Relaxed surfaces of Al2ZnTe4 (I-42m)

Miller indices refer to the conventional cell with roughly a = 5.8 Å, c = 12.1 Å. A slab's termination, or an adsorbate's site, needn't be the most stable one. Unless it was free, the lattice is the bulk crystal's, which may come from another functional.

A (001) slab (12 Al, 24 Te and 6 Zn atoms), relaxed in r2SCAN+rVV10:
42
Lattice="5.8222 0 0 0 11.6444 0 0 0 32.1532" pbc="T T F"
Te 4.355 4.36 8.246
Te 1.468 7.282 8.245
Zn 5.821 0.001 8.275
Te 1.738 1.746 8.328
Te 4.083 9.9 8.328
Al 2.911 5.821 9.842
Al 5.779 3.084 9.938
Al 0.043 8.56 9.935
Al 2.911 0.002 10.003
Te 4.532 1.361 11.544
Te 1.288 10.285 11.541
Te 1.384 4.514 11.586
Te 4.44 7.128 11.584
Zn 2.913 2.915 12.991
Zn 2.909 8.729 12.979
Te 4.45 10.291 14.448
Te 1.364 1.354 14.452
Te 4.478 4.457 14.459
Te 1.352 7.187 14.454
Al 0.005 2.906 16.084
Al 2.916 5.827 16.07
Al 5.816 8.738 16.071
Al 2.905 11.639 16.083
Te 4.264 1.546 17.699
Te 1.566 4.276 17.695
Te 4.275 7.38 17.701
Te 1.539 10.087 17.705
Zn 5.82 0.004 19.174
Zn 0.002 5.818 19.162
Te 1.529 1.606 20.57
Te 4.295 4.219 20.567
Te 1.621 7.373 20.609
Te 4.199 10.092 20.612
Al 0 8.732 22.15
Al 2.954 0.174 22.219
Al 2.867 5.649 22.215
Al 0 2.913 22.311
Te 4.649 6.987 23.825
Te 1.172 10.477 23.825
Te 4.379 1.451 23.908
Te 1.444 4.374 23.908
Zn 2.91 8.732 23.878

A (103) slab (8 Al, 16 Te and 4 Zn atoms), relaxed in r2SCAN+rVV10:
28
Lattice="5.8222 0 0 -2.9111 10.5757 0 0 0 26.6024" pbc="T T F"
Te 1.514 5.367 6.828
Te 1.314 9.623 7.19
Al 0.386 7.397 7.851
Te 4.485 3.001 8.496
Zn 3.173 0.759 8.692
Al 2.848 5.015 9.001
Te -1.616 7.246 9.524
Te 1.256 0.409 10.368
Al -0.032 2.676 10.756
Te 1.55 4.678 11.297
Zn -0.105 6.711 11.627
Te 1.485 8.797 11.894
Al 2.827 0.239 12.484
Te 4.217 2.433 12.865
Te -1.605 6.214 13.737
Al 2.827 8.409 14.118
Te -1.426 10.426 14.708
Zn -0.105 1.937 14.975
Te 1.55 3.969 15.305
Al -0.032 5.972 15.846
Te 1.256 8.238 16.234
Te 4.207 1.402 17.079
Al 2.848 3.632 17.602
Zn 3.173 7.888 17.91
Te -1.337 5.646 18.107
Al 0.386 1.25 18.751
Te -1.597 9.6 19.412
Te 1.514 3.28 19.774

A (001) slab (16 Al, 32 Te and 8 Zn atoms), relaxed in r2SCAN+rVV10 with the first 18 atoms held:
56
Lattice="5.8222 0 0 0 11.6444 0 0 0 38.1176" pbc="T T F"
Al 2.911 0 16.077
Al 0 2.911 16.077
Al 2.911 5.822 16.077
Al 0 8.733 16.077
Te 4.245 1.577 17.668
Te 1.577 4.245 17.668
Te 4.245 7.399 17.668
Te 1.577 10.068 17.668
Zn 0 0 19.059
Zn 0 5.822 19.059
Te 1.577 1.577 20.45
Te 4.245 4.245 20.45
Te 1.577 7.399 20.45
Te 4.245 10.068 20.45
Al 2.911 0 22.041
Al 0 2.911 22.041
Al 2.911 5.822 22.041
Al 0 8.733 22.041
Te 4.356 4.361 8.246
Te 1.467 7.283 8.245
Zn 5.821 0.001 8.293
Te 1.739 1.745 8.33
Te 4.083 9.9 8.33
Al 2.911 5.822 9.843
Al 5.777 3.083 9.939
Al 0.045 8.561 9.937
Al 2.911 0.001 10.006
Te 4.532 1.361 11.547
Te 1.29 10.284 11.546
Te 1.384 4.514 11.585
Te 4.439 7.129 11.585
Zn 2.912 2.916 12.993
Zn 2.91 8.728 12.989
Te 1.36 1.351 14.449
Te 4.46 10.293 14.448
Te 4.477 4.465 14.454
Te 1.348 7.18 14.453
Te 4.477 1.357 23.663
Te 1.36 4.471 23.669
Te 4.46 7.173 23.67
Te 1.348 10.287 23.664
Zn 2.912 2.906 25.124
Zn 2.91 8.738 25.128
Te 1.384 1.308 26.532
Te 4.439 10.337 26.533
Te 4.532 4.462 26.571
Te 1.29 7.183 26.572
Al 2.911 5.822 28.111
Al 5.777 2.739 28.179
Al 0.045 8.906 28.18
Al 2.911 0.001 28.275
Te 1.739 4.077 29.787
Zn 5.821 5.821 29.824
Te 4.083 7.566 29.787
Te 4.356 1.462 29.872
Te 1.467 10.184 29.872
